Relaxed surfaces of NiRuS4 (P21/c)

Miller indices refer to the conventional cell with roughly a = 5.7 Å, b = 5.7 Å, c = 5.7 Å, beta = 89.9°. A slab's termination, or an adsorbate's site, needn't be the most stable one. Unless it was free, the lattice is the bulk crystal's, which may come from another functional.

A (001) slab with C added as an adsorbate (1 C, 8 Ni, 8 Ru and 32 S atoms, net moment 0.9 μB), relaxed in RPBE with the first 32 atoms held:
49
Lattice="8.069 0 0 0.0115 8.0832 0 0 0 24.2816" pbc="T T F"
S 6.125 1.019 5.987
S 1.136 1.932 6.014
S 2.096 5.061 5.987
S 5.176 5.973 6.014
Ni 0.019 0.019 6.74
Ru 0.146 3.992 6.697
Ni 4.059 4.061 6.74
Ru 4.186 8.034 6.697
S 2.996 1.992 7.062
S 7.037 6.034 7.062
S 6.109 2.864 7.164
S 2.081 6.906 7.164
S 0.908 4.03 8.796
S 4.949 8.072 8.796
S 0.004 0.882 8.898
S 4.044 4.923 8.898
Ni 2.017 2.011 9.509
Ru 6.06 2.007 9.47
Ru 2.032 6.049 9.47
Ni 6.057 6.053 9.509
S 4.051 3.143 10.068
S 7.187 4.003 10.12
S 0.022 7.185 10.068
S 3.158 8.045 10.12
S 6.037 1.113 11.662
S 1.144 2.016 11.715
S 2.009 5.155 11.662
S 5.184 6.057 11.715
Ru 0.012 4.031 12.31
Ni 4.058 4.021 12.262
Ni 0.029 8.063 12.262
Ru 4.052 8.072 12.31
S 2.935 2.009 12.866
S 6.957 6.033 12.908
S 6.062 2.9 12.988
S 2.029 6.955 12.971
S 4.879 0.036 14.589
S 0.002 0.857 14.634
S 0.86 4.058 14.592
S 4.014 4.985 14.769
Ni 2.063 2.01 15.002
Ru 6.026 2.095 15.06
Ni 6.317 6.158 15.067
Ru 1.891 6.262 15.064
C 0.119 7.268 15.457
S 3.976 3.119 15.746
S 3.005 0.065 15.766
S 7.159 3.99 15.787
S 7.322 7.047 16.92

A (001) slab with C added as an adsorbate (1 C, 8 Ni, 8 Ru and 32 S atoms, net moment 0.3 μB), relaxed in RPBE with the first 32 atoms held:
49
Lattice="8.069 0 0 0.0115 8.0832 0 0 0 24.2816" pbc="T T F"
S 6.125 1.019 5.987
S 1.136 1.932 6.014
S 2.096 5.061 5.987
S 5.176 5.973 6.014
Ni 0.019 0.019 6.74
Ru 0.146 3.992 6.697
Ni 4.059 4.061 6.74
Ru 4.186 8.034 6.697
S 2.996 1.992 7.062
S 7.037 6.034 7.062
S 6.109 2.864 7.164
S 2.081 6.906 7.164
S 0.908 4.03 8.796
S 4.949 8.072 8.796
S 0.004 0.882 8.898
S 4.044 4.923 8.898
Ni 2.017 2.011 9.509
Ru 6.06 2.007 9.47
Ru 2.032 6.049 9.47
Ni 6.057 6.053 9.509
S 4.051 3.143 10.068
S 7.187 4.003 10.12
S 0.022 7.185 10.068
S 3.158 8.045 10.12
S 6.037 1.113 11.662
S 1.144 2.016 11.715
S 2.009 5.155 11.662
S 5.184 6.057 11.715
Ru 0.012 4.031 12.31
Ni 4.058 4.021 12.262
Ni 0.029 8.063 12.262
Ru 4.052 8.072 12.31
S 2.912 1.995 12.912
S 6.972 6.043 12.878
S 6.073 2.903 12.991
S 2.024 6.964 12.951
S 4.878 0.077 14.564
S 0.941 4.012 14.605
S 4.07 5.131 14.559
S 7.968 1.014 14.797
Ru 1.955 6.155 15.015
Ni 6.034 6.247 14.981
Ni 2.037 1.984 15.061
Ru 5.812 2.153 15.138
C 4.652 3.913 15.72
S 7.957 7.147 15.728
S 2.946 8.058 15.779
S 6.283 4.303 16.241
S 3.753 2.61 16.392

A (001) slab (8 Ni, 8 Ru and 32 S atoms, net moment 1.3 μB), relaxed in RPBE with the first 32 atoms held:
48
Lattice="8.069 0 0 0.0115 8.0832 0 0 0 24.2816" pbc="T T F"
S 6.125 1.019 5.987
S 1.136 1.932 6.014
S 2.096 5.061 5.987
S 5.176 5.973 6.014
Ni 0.019 0.019 6.74
Ru 0.146 3.992 6.697
Ni 4.059 4.061 6.74
Ru 4.186 8.034 6.697
S 2.996 1.992 7.062
S 7.037 6.034 7.062
S 6.109 2.864 7.164
S 2.081 6.906 7.164
S 0.908 4.03 8.796
S 4.949 8.072 8.796
S 0.004 0.882 8.898
S 4.044 4.923 8.898
Ni 2.017 2.011 9.509
Ru 6.06 2.007 9.47
Ru 2.032 6.049 9.47
Ni 6.057 6.053 9.509
S 4.051 3.143 10.068
S 7.187 4.003 10.12
S 0.022 7.185 10.068
S 3.158 8.045 10.12
S 6.037 1.113 11.662
S 1.144 2.016 11.715
S 2.009 5.155 11.662
S 5.184 6.057 11.715
Ru 0.012 4.031 12.31
Ni 4.058 4.021 12.262
Ni 0.029 8.063 12.262
Ru 4.052 8.072 12.31
S 2.923 2.006 12.877
S 6.967 6.049 12.878
S 6.061 2.911 12.984
S 2.036 6.951 12.985
S 4.893 0.044 14.619
S 0.868 4.082 14.62
S 8.06 0.971 14.723
S 4.029 5.008 14.722
Ni 2.049 2.03 15.046
Ni 6.097 6.07 15.044
Ru 6.018 2.152 15.084
Ru 1.994 6.191 15.083
S 3.049 0.064 15.794
S 3.962 3.143 15.767
S 7.09 4.1 15.795
S 8.008 7.188 15.768
